Relaxed surfaces of ZrTe3 (P21/m)

Miller indices refer to the conventional cell with roughly a = 5.9 Å, b = 3.9 Å, c = 10.1 Å, beta = 97.9°. A slab's termination, or an adsorbate's site, needn't be the most stable one. Unless it was free, the lattice is the bulk crystal's, which may come from another functional.

A (120) slab (36 Te and 12 Zr atoms), relaxed in r2SCAN+rVV10:
48
Lattice="10.2413 0 0 1.6198 12.3395 0 0 0 25.9465" pbc="T T F"
Te 6.302 2.931 5.952
Te 6.06 5.631 6.526
Te 4.161 9.125 7.315
Te 6.899 9.034 7.822
Zr 4.512 3.501 7.99
Te 9.188 12.282 8.364
Te 4.862 0.511 8.73
Te 2.894 5.724 8.913
Zr 7.45 6.398 9.083
Te 2.232 3.068 9.743
Zr 4.962 10.173 9.799
Te 6.431 3.75 9.942
Te 9.434 8.25 10.076
Te 1.932 0.144 10.789
Te 5.516 7.339 10.822
Zr 6.942 0.883 10.937
Te 9.346 5.548 11.119
Zr 4 4.721 11.509
Te 7.128 10.558 11.636
Te 2.918 9.706 11.842
Te 8.919 2.671 12.215
Te 4.741 1.789 12.521
Zr 7.88 7.664 12.628
Te 2.511 6.977 12.829
Te 10.16 12.163 13.118
Zr 4.791 11.476 13.319
Te 6.31 5.011 13.426
Te 2.132 4.129 13.731
Te 9.753 9.434 14.105
Te 5.543 8.581 14.311
Zr 7.051 2.078 14.437
Te 1.706 1.252 14.828
Zr 4.109 5.917 15.01
Te 7.155 11.8 15.124
Te 9.119 6.656 15.158
Te 3.237 10.89 15.87
Te 4.62 3.05 16.004
Zr 7.709 8.966 16.148
Te 8.819 3.732 16.204
Zr 3.601 0.402 16.863
Te 8.157 1.076 17.033
Te 6.189 6.289 17.216
Te 3.483 6.858 17.583
Zr 6.54 3.299 17.956
Te 5.772 10.106 18.124
Te 8.51 10.014 18.632
Te 4.991 1.169 19.421
Te 4.75 3.869 19.994

A (10-1) slab (18 Te and 6 Zr atoms), relaxed in r2SCAN+rVV10:
24
Lattice="3.9437 0 0 0 11.0964 0 0 0 28.9193" pbc="T T F"
Te 2.958 5.671 7.507
Te 2.958 9.531 7.621
Te 0.986 2.612 7.716
Zr 0.986 7.52 8.592
Zr 2.958 3.497 9.723
Te 0.986 1.348 10.167
Te 2.958 8.885 10.322
Te 0.986 5.461 10.746
Te 2.958 3.244 12.887
Te 0.986 0.016 13.133
Te 2.958 7.363 13.223
Zr 0.986 5.261 13.828
Zr 2.958 1.052 15.091
Te 0.986 10.047 15.697
Te 2.958 6.297 15.786
Te 0.986 3.069 16.032
Te 2.958 0.851 18.173
Te 0.986 8.525 18.597
Te 2.958 4.965 18.752
Zr 0.986 2.816 19.196
Zr 2.958 9.889 20.327
Te 2.958 3.7 21.204
Te 0.986 7.878 21.298
Te 0.986 0.642 21.412

A (100) slab (18 Te and 6 Zr atoms), relaxed in r2SCAN+rVV10:
24
Lattice="3.9437 0 0 0 10.2413 0 0 0 31.4386" pbc="T T F"
Te 0.986 1.874 7.301
Te 0.986 5.6 8.329
Zr 2.958 3.509 8.82
Te 2.958 8.423 9.436
Te 0.986 1.711 10.076
Zr 0.986 7.006 11.102
Te 2.958 4.826 11.493
Te 2.958 8.949 12.15
Te 0.986 2.239 13.303
Te 0.986 6.309 14.194
Zr 2.958 4.097 14.489
Te 2.958 9.302 15.374
Te 0.986 2.559 16.065
Zr 0.986 7.764 16.949
Te 2.958 5.552 17.245
Te 2.958 9.622 18.135
Te 0.986 2.912 19.289
Te 0.986 7.035 19.946
Zr 2.958 4.855 20.337
Te 2.958 10.15 21.363
Te 0.986 3.438 22.002
Zr 0.986 8.352 22.618
Te 2.958 6.261 23.109
Te 2.958 9.987 24.137

A (102) slab (18 Te and 6 Zr atoms), relaxed in r2SCAN+rVV10:
24
Lattice="3.9437 0 0 0 16.6552 0 0 0 27.4423" pbc="T T F"
Te 2.958 5.585 7.545
Te 0.986 2.815 8.781
Te 2.958 7.9 9.046
Zr 0.986 5.793 9.717
Zr 2.958 1.709 10.614
Te 0.986 16.126 10.756
Te 2.958 10.473 11.049
Te 2.958 4.544 11.544
Te 0.986 7.503 12.387
Te 0.986 1.382 12.776
Te 2.958 12.637 12.776
Zr 0.986 10.49 13.269
Zr 2.958 6.166 14.173
Te 0.986 4.018 14.667
Te 2.958 15.273 14.667
Te 2.958 9.152 15.056
Te 0.986 12.112 15.899
Te 0.986 6.183 16.394
Te 2.958 0.529 16.686
Zr 0.986 14.947 16.828
Zr 2.958 10.863 17.725
Te 0.986 8.756 18.396
Te 2.958 13.84 18.661
Te 0.986 11.07 19.897

A (102) slab (30 Te and 10 Zr atoms), relaxed in r2SCAN+rVV10:
40
Lattice="3.9437 0 0 0 16.6552 0 0 0 34.6319" pbc="T T F"
Te 2.958 5.566 7.512
Te 0.986 2.818 8.789
Te 2.958 7.896 8.98
Zr 0.986 5.789 9.687
Zr 2.958 1.687 10.624
Te 0.986 16.113 10.721
Te 2.958 10.418 11.073
Te 2.958 4.542 11.52
Te 0.986 7.52 12.367
Te 2.958 12.684 12.684
Te 0.986 1.356 12.781
Zr 0.986 10.537 13.262
Zr 2.958 6.161 14.146
Te 0.986 4 14.598
Te 2.958 15.092 14.728
Te 2.958 9.182 15.036
Te 0.986 12.176 15.959
Te 2.958 0.694 16.396
Te 0.986 6.192 16.352
Zr 0.986 15.198 16.913
Zr 2.958 10.819 17.719
Te 0.986 8.668 18.236
Te 2.958 3.169 18.28
Te 2.958 13.841 18.673
Te 0.986 0.18 19.596
Te 0.986 10.925 19.904
Te 2.958 5.362 20.034
Zr 0.986 3.201 20.486
Zr 2.958 15.48 21.37
Te 2.958 8.006 21.851
Te 0.986 13.333 21.948
Te 2.958 1.842 22.265
Te 0.986 4.82 23.112
Te 0.986 15.599 23.559
Te 2.958 9.904 23.911
Zr 0.986 7.675 24.008
Zr 2.958 3.573 24.945
Te 0.986 1.465 25.652
Te 2.958 6.543 25.843
Te 0.986 3.796 27.119

A (101) slab (18 Te and 6 Zr atoms), relaxed in r2SCAN+rVV10:
24
Lattice="3.9437 0 0 0 12.5023 0 0 0 28.4149" pbc="T T F"
Te 2.958 7.192 7.478
Te 0.986 4.174 7.87
Te 0.986 0.4 8.741
Zr 2.958 2.567 9.29
Zr 0.986 6.752 9.618
Te 2.958 8.972 9.587
Te 2.958 5.014 11
Te 0.986 1.596 11.257
Te 2.958 10.761 12.313
Te 0.986 7.592 12.676
Te 0.986 3.584 13.839
Zr 2.958 5.787 13.984
Zr 0.986 10.164 14.431
Te 2.958 12.368 14.576
Te 2.958 8.36 15.739
Te 0.986 5.191 16.102
Te 2.958 1.853 17.158
Te 0.986 10.937 17.415
Te 0.986 6.98 18.827
Zr 2.958 9.2 18.797
Zr 0.986 0.883 19.125
Te 2.958 3.049 19.674
Te 2.958 11.778 20.545
Te 0.986 8.76 20.937

A (10-2) slab (18 Te and 6 Zr atoms), relaxed in r2SCAN+rVV10:
24
Lattice="3.9437 0 0 0 14.5273 0 0 0 28.0159" pbc="T T F"
Te 0.986 2.904 7.547
Te 2.958 5.819 8.475
Te 0.986 0.789 9.315
Zr 2.958 2.965 9.73
Te 2.958 9.369 9.996
Zr 0.986 7.139 10.155
Te 0.986 4.422 11.394
Te 0.986 12.988 11.613
Te 2.958 7.767 12.267
Te 2.958 1.58 12.578
Te 0.986 11.09 13.625
Zr 2.958 13.266 13.823
Zr 0.986 3.115 14.193
Te 2.958 5.29 14.391
Te 0.986 0.273 15.438
Te 0.986 8.614 15.749
Te 2.958 3.393 16.403
Te 2.958 11.958 16.622
Zr 2.958 9.241 17.861
Te 0.986 7.012 18.02
Zr 0.986 13.416 18.286
Te 2.958 1.064 18.701
Te 0.986 10.562 19.541
Te 2.958 13.477 20.469

A (12-1) slab (36 Te and 12 Zr atoms), relaxed in r2SCAN+rVV10:
48
Lattice="11.0964 0 0 -4.7834 11.4894 0 0 0 25.6573" pbc="T T F"
Te 0.599 9.347 5.947
Te 4.97 0.552 6.449
Te 5.954 4.449 6.966
Te 3.407 3.673 7.787
Zr 2.385 10.449 7.757
Te 8.241 1.56 8.458
Te 0.411 6.248 8.536
Te 2.903 7.504 8.582
Zr 3.704 1.043 9.135
Te 4.871 10.7 9.251
Zr 5.181 5.356 9.515
Te 0.685 10.28 9.91
Te 1.43 2.372 10.314
Te 6.037 7.995 10.31
Te 5.5 2.526 10.632
Zr 1.046 7.426 11.008
Zr 7.709 0.421 11.18
Te 7.485 5.527 11.317
Te -2.472 11.308 11.378
Te 3.193 5.255 11.578
Te 8.71 3.043 12.282
Te 3.089 8.936 12.316
Te -1.159 8.714 12.462
Zr 3.329 2.313 12.683
Zr 5.376 6.816 12.974
Te 9.864 0.415 13.195
Te 5.616 0.193 13.341
Te -0.005 6.086 13.375
Te 5.512 3.874 14.079
Te 1.22 3.602 14.34
Te 6.393 9.311 14.28
Zr 0.996 8.708 14.478
Zr 7.658 1.703 14.65
Te 3.205 6.603 15.026
Te 2.668 1.134 15.347
Te 7.275 6.757 15.343
Te 3.236 10.338 15.747
Zr 3.524 3.773 16.142
Te -0.949 9.918 16.407
Zr 5.001 8.086 16.522
Te 5.802 1.625 17.075
Te 8.293 2.881 17.121
Te 0.464 7.569 17.2
Te 5.298 5.456 17.87
Zr 1.536 10.169 17.9
Te 2.751 4.679 18.691
Te 3.735 8.577 19.208
Te 3.322 11.271 19.711

A (10-3) slab (24 Te and 8 Zr atoms), relaxed in r2SCAN+rVV10 with the first 16 atoms held:
32
Lattice="3.9437 0 0 0 19.1996 0 0 0 30.0661" pbc="T T F"
Te 2.958 0.54 12.237
Te 0.986 14.543 12.166
Zr 2.958 16.632 12.817
Te 2.958 6.463 13.211
Te 0.986 11.893 13.737
Zr 0.986 1.724 14.131
Te 0.986 17.815 14.711
Te 2.958 3.812 14.781
Te 0.986 9.532 15.285
Te 2.958 14.729 15.355
Zr 2.958 11.621 15.935
Te 2.958 1.452 16.329
Te 0.986 6.882 16.855
Zr 0.986 15.912 17.249
Te 0.986 12.804 17.829
Te 2.958 18.001 17.9
Te 0.986 2.863 7.567
Te 0.986 0.413 8.849
Te 2.958 5.498 9.081
Zr 2.958 2.453 9.712
Te 0.986 16.906 10.641
Zr 0.986 6.432 11.03
Te 2.958 8.62 11.388
Te 0.986 3.525 11.645
Te 2.958 9.82 18.421
Te 0.986 4.725 18.678
Zr 2.958 6.913 19.036
Te 2.958 15.638 19.425
Zr 0.986 10.891 20.354
Te 0.986 7.846 20.985
Te 2.958 12.931 21.217
Te 2.958 10.481 22.499

A (105) slab (36 Te and 12 Zr atoms), relaxed in r2SCAN+rVV10 with the first 26 atoms held:
48
Lattice="3.9437 0 0 0 32.5373 0 0 0 30.5325" pbc="T T F"
Te 2.958 17.255 11.996
Te 2.958 20.161 13.02
Te 0.986 30.996 13.016
Zr 0.986 15.395 13.199
Te 0.986 12.227 13.37
Te 2.958 9.095 13.482
Zr 2.958 5.927 13.653
Te 0.986 1.161 13.832
Te 2.958 22.863 13.837
Te 0.986 4.067 14.856
Te 2.958 25.768 14.861
Zr 0.986 21.003 15.039
Te 0.986 17.835 15.21
Te 2.958 14.702 15.322
Zr 2.958 11.535 15.493
Te 0.986 6.769 15.672
Te 2.958 28.471 15.677
Te 0.986 9.674 16.696
Te 2.958 31.376 16.701
Zr 0.986 26.61 16.879
Te 0.986 23.443 17.05
Te 2.958 20.31 17.162
Zr 2.958 17.142 17.333
Te 2.958 1.541 17.517
Te 0.986 12.377 17.512
Te 0.986 15.282 18.536
Te 2.958 3.065 7.602
Te 2.958 5.754 8.192
Te 2.958 8.885 9.36
Zr 0.986 4.011 9.569
Te 0.986 0.872 9.738
Te 2.958 11.565 10.085
Te 2.958 14.564 11.18
Zr 0.986 9.751 11.368
Te 0.986 6.581 11.513
Te 2.958 3.479 11.704
Zr 2.958 0.444 11.857
Zr 0.986 32.093 18.675
Te 0.986 29.059 18.829
Te 2.958 25.956 19.019
Zr 2.958 22.786 19.165
Te 0.986 17.974 19.352
Te 0.986 20.972 20.447
Te 2.958 31.665 20.795
Zr 2.958 28.527 20.964
Te 0.986 23.653 21.172
Te 0.986 26.783 22.34
Te 0.986 29.472 22.931

A (11-4) slab (30 Te and 10 Zr atoms), relaxed in r2SCAN+rVV10 with the first 16 atoms held:
40
Lattice="7.0983 0 0 -2.8342 15.9709 0 0 0 25.4231" pbc="T T F"
Te 4.262 15.79 10.63
Zr 2.812 8.178 10.894
Te 5.261 10.172 11.045
Te 2.559 1.183 11.666
Te 5.065 6.415 11.675
Te -0.471 13.397 12.295
Zr 1.978 15.391 12.446
Te 4.905 2.352 12.713
Te 0.528 7.779 12.71
Zr 0.621 10.71 12.977
Te 3.07 12.705 13.128
Te 0.368 3.716 13.748
Te 2.874 8.947 13.758
Te -2.662 15.929 14.378
Zr 2.621 1.953 14.529
Te -1.663 10.311 14.793
Te 6.06 4.119 6.977
Te 4.124 11.872 7.515
Te 4.052 8.352 7.905
Te -0.689 13.18 8.341
Zr -0.795 10.26 8.555
Te 0.586 7.788 8.797
Zr 5.363 6.078 8.877
Te 0.198 3.858 9.39
Te 1.943 14.598 9.599
Te 2.809 5.206 10.227
Te 1.771 10.861 10.184
Zr 4.177 12.867 10.374
Zr -1.579 13.235 15.049
Te 2.623 4.925 15.196
Te 0.827 15.24 15.239
Te 0.656 11.503 15.824
Te 5.234 6.272 16.033
Zr 0.07 4.052 16.546
Te 4.847 2.343 16.626
Zr 3.393 15.841 16.868
Te 3.287 12.921 17.082
Te 1.381 1.778 17.519
Te -1.526 14.229 17.908
Te -0.628 6.012 18.446
